Relaxed crystal structures

YMgO (Cmce), relaxed in r2SCAN:
{"group": "Cmce", "cell": {"a": 15.836, "b": 5.633, "c": 5.65}, "sites": [["Y", "8d", 0.185, 0, 0], ["Mg", "8f", 0, 0.1838, 0.3257], ["O", "8e", 0.25, 0.2496, 0.25]]}

YMgIr2Zn2 (Imm2), relaxed in r2SCAN:
{"group": "Imm2", "cell": {"a": 5.6, "b": 5.091, "c": 7.06}, "sites": [["Y", "2a", 0, 0, 0], ["Mg", "2b", 0, 0.5, 0.2367], ["Ir", "4c", 0.2461, 0, 0.365], ["Zn", "4d", 0, 0.2537, 0.6126]]}

YMgIr2BeZn (Cm), relaxed in r2SCAN:
{"group": "Cm", "cell": {"a": 8.709, "b": 5.547, "c": 5.009, "beta": 128.38}, "sites": [["Y", "2a", 0, 0, 0], ["Mg", "2a", 0.2402, 0, 0.751], ["Ir", "4b", 0.3705, 0.2466, 0.3702], ["Zn", "2a", 0.6137, 0, 0.3534], ["Be", "2a", 0.6152, 0, 0.8702]]}

YMgIr2CuZn (Cm), relaxed in r2SCAN:
{"group": "Cm", "cell": {"a": 8.66, "b": 5.501, "c": 4.977, "beta": 123.99}, "sites": [["Y", "2a", 0, 0, 0], ["Mg", "2a", 0.2466, 0, 0.7432], ["Ir", "4b", 0.3673, 0.2466, 0.3675], ["Zn", "2a", 0.6167, 0, 0.3649], ["Cu", "2a", 0.6146, 0, 0.8659]]}

YMgRh3Zn (R3m), relaxed in r2SCAN:
{"group": "R3m", "cell": {"a": 5.368, "c": 12.034}, "sites": [["Y", "3a", 0, 0, 0.375], ["Mg", "3a", 0, 0, 0.6296], ["Zn", "3a", 0, 0, -0.0003], ["Rh", "9b", 0.499, 0.501, 0.4997]]}

YMgRh2IrZn (Cm), relaxed in r2SCAN:
{"group": "Cm", "cell": {"a": 8.604, "b": 5.374, "c": 5.093, "beta": 121.44}, "sites": [["Y", "2a", 0, 0, 0], ["Mg", "2a", 0.2546, 0, 0.7486], ["Rh", "4b", 0.3751, 0.2485, 0.3775], ["Zn", "2a", 0.6247, 0, 0.3771], ["Ir", "2a", 0.6229, 0, 0.8747]]}

YMgRu3Zn (R3m), relaxed in r2SCAN:
{"group": "R3m", "cell": {"a": 5.227, "c": 12.838}, "sites": [["Y", "3a", 0, 0, 0.375], ["Mg", "3a", 0, 0, 0.6186], ["Zn", "3a", 0, 0, -0.0014], ["Ru", "9b", 0.5002, 0.4998, 0.4995]]}

Y2Mg2RuIr4Zn3 (Pm), relaxed in r2SCAN:
{"group": "Pm", "cell": {"a": 5.101, "b": 5.513, "c": 7.179, "beta": 90.97}, "sites": [["Y", "1a", 0, 0, 0], ["Y", "1b", 0.4933, 0.5, 0.5044], ["Mg", "1a", 0.4981, 0, 0.2512], ["Mg", "1b", -0.0072, 0.5, 0.7411], ["Ir", "2c", -0.0085, 0.2513, 0.3696], ["Ir", "2c", 0.499, 0.7456, 0.8722], ["Ru", "1a", 0.7462, 0, 0.62], ["Zn", "1a", 0.2462, 0, 0.6187], ["Zn", "1b", 0.7486, 0.5, 0.1175], ["Zn", "1b", 0.2435, 0.5, 0.1173]]}

Y2Mg2RhIr4Zn3 (Pm), relaxed in r2SCAN:
{"group": "Pm", "cell": {"a": 5.07, "b": 5.488, "c": 7.237, "beta": 92.13}, "sites": [["Y", "1a", 0, 0, 0], ["Y", "1b", 0.5105, 0.5, 0.5114], ["Mg", "1a", 0.5081, 0, 0.2566], ["Mg", "1b", 0.0132, 0.5, 0.7456], ["Ir", "2c", 0.009, 0.2507, 0.37], ["Ir", "2c", 0.4978, 0.7442, 0.879], ["Rh", "1a", 0.7555, 0, 0.6212], ["Zn", "1a", 0.2562, 0, 0.6231], ["Zn", "1b", 0.7566, 0.5, 0.1222], ["Zn", "1b", 0.2527, 0.5, 0.1231]]}

YMgRh2IrZn (P3m1), relaxed in r2SCAN:
{"group": "P3m1", "cell": {"a": 4.493, "c": 5.472}, "sites": [["Y", "1a", 0, 0, 0], ["Rh", "1b", "1/3", "2/3", 0.189], ["Mg", "1c", "2/3", "1/3", 0.3369], ["Rh", "1a", 0, 0, 0.5063], ["Zn", "1b", "1/3", "2/3", 0.6671], ["Ir", "1c", "2/3", "1/3", 0.8129]]}

YMgRh2IrZn (Cmc21), relaxed in r2SCAN:
{"group": "Cmc2_1", "cell": {"a": 5.378, "b": 9.32, "c": 8.023}, "sites": [["Y", "4a", 0, 0.3338, 0.06], ["Mg", "4a", 0, 0.3331, 0.437], ["Zn", "4a", 0, 0.0007, -0.0114], ["Ir", "4a", 0, 0.8277, 0.2403], ["Rh", "8b", 0.2462, 0.5861, 0.2405]]}
